Relaxed structures: I-42d CaGeN2(001) on Ibam SiS2(010)

1 cell of CaGeN2(001) on 1 of SiS2(010), with [010] along [001]; the film is strained by +2.7% and +1.6% in the plane and −3.0% along its normal. The learned potential PET-MAD placed the film on the substrate, for up to three pairs of terminations. DFT then relaxed up to 6 Å on each side of the interface, with the rest of the substrate held and the rest of the film rigid, and the same atoms of each slab alone.

The interface (11 Ca, 11 Ge, 22 N, 16 S and 8 Si atoms), relaxed in r2SCAN+rVV10:
68
Lattice="5.5245 0 0 0 5.5796 0 0 0 50.4" pbc="T T F"
S 2.76 1.646 6.648
S 5.522 3.941 6.651
Si 1.379 2.792 7.801
Si 4.141 2.793 7.801
S 5.522 1.631 8.937
S 2.759 3.947 8.943
S 2.762 1.167 11.511
S 0 4.412 11.511
Si 1.381 0 12.64
Si 4.143 0 12.64
S 0 1.167 13.768
S 2.762 4.412 13.768
S 2.762 1.623 16.258
S 0 3.957 16.258
Si 1.381 2.79 17.387
Si 4.143 2.79 17.387
S 0 1.623 18.515
S 2.762 3.957 18.515
S 5.487 4.442 21.026
S 2.785 1.194 21.069
Si 1.378 0.006 22.135
Si 4.115 5.567 22.222
S 2.711 4.343 23.251
S 0.012 1.119 23.364
N 3.27 1.441 25.572
Ca 1.329 0.538 25.978
Ge 3.883 2.935 26.21
N 5.519 2.485 26.936
N 2.836 4.25 26.973
Ca 4.023 0.559 27.814
Ge 1.356 3.41 27.789
N 0.442 4.868 28.536
N 2.25 2.081 28.771
Ge 1.328 0.633 29.508
Ca 4.11 3.409 29.495
N 2.709 5.246 30.349
N 5.465 1.534 30.381
Ge 4.093 0.59 31.224
Ca 1.33 3.381 31.226
N 3.162 1.983 32.084
N 5.024 4.778 32.082
Ca 1.331 0.59 32.934
Ge 4.093 3.38 32.936
N 5.478 2.442 33.791
N 2.71 4.318 33.792
Ca 4.092 0.591 34.654
Ge 1.331 3.38 34.652
N 2.262 1.988 35.51
N 0.4 4.772 35.512
Ge 1.331 0.59 36.364
Ca 4.093 3.38 36.362
N 5.472 1.528 37.22
N 2.716 5.232 37.219
Ge 4.093 0.59 38.08
Ca 1.33 3.381 38.082
N 3.154 1.987 38.906
N 5.012 4.782 38.972
Ca 1.327 0.607 39.785
Ge 4.052 3.374 39.789
N 2.618 4.292 40.557
N 5.383 2.471 40.75
Ca 4.157 0.509 41.504
Ge 1.293 3.379 41.517
N 2.196 1.993 42.366
N 0.473 4.831 42.398
Ge 1.785 0.342 43.113
Ca 4.088 3.364 43.325
N 3.31 5.369 43.728

The strained slab of I-42d CaGeN2(001) alone (11 Ca, 11 Ge and 22 N atoms), relaxed in r2SCAN+rVV10:
44
Lattice="5.5245 0 0 0 5.5796 0 0 0 32" pbc="T T F"
N 3.28 1.401 6.945
Ca 1.287 0.598 7.33
Ge 3.858 2.927 7.539
N 5.491 2.502 8.302
N 2.793 4.258 8.261
Ge 1.341 3.432 9.127
Ca 3.994 0.555 9.155
N 0.435 4.894 9.875
N 2.242 2.105 10.108
Ge 1.326 0.653 10.85
Ca 4.117 3.409 10.838
N 5.474 1.549 11.738
N 2.718 5.261 11.672
Ge 4.096 0.601 12.566
Ca 1.333 3.392 12.568
N 3.165 1.994 13.426
N 5.027 4.789 13.424
Ca 1.333 0.602 14.276
Ge 4.096 3.391 14.278
N 5.481 2.454 15.133
N 2.713 4.329 15.134
Ca 4.095 0.602 15.996
Ge 1.334 3.391 15.994
N 2.265 1.999 16.852
N 0.403 4.784 16.854
Ge 1.334 0.602 17.706
Ca 4.096 3.391 17.704
N 5.475 1.539 18.562
N 2.719 5.243 18.561
Ge 4.096 0.601 19.422
Ca 1.333 3.392 19.424
N 3.157 1.998 20.248
N 5.015 4.794 20.314
Ca 1.33 0.619 21.127
Ge 4.055 3.386 21.131
N 2.621 4.303 21.899
N 5.386 2.482 22.092
Ca 4.16 0.52 22.846
Ge 1.296 3.391 22.859
N 2.199 2.004 23.708
N 0.476 4.843 23.74
Ge 1.788 0.353 24.456
Ca 4.091 3.376 24.667
N 3.313 5.38 25.07
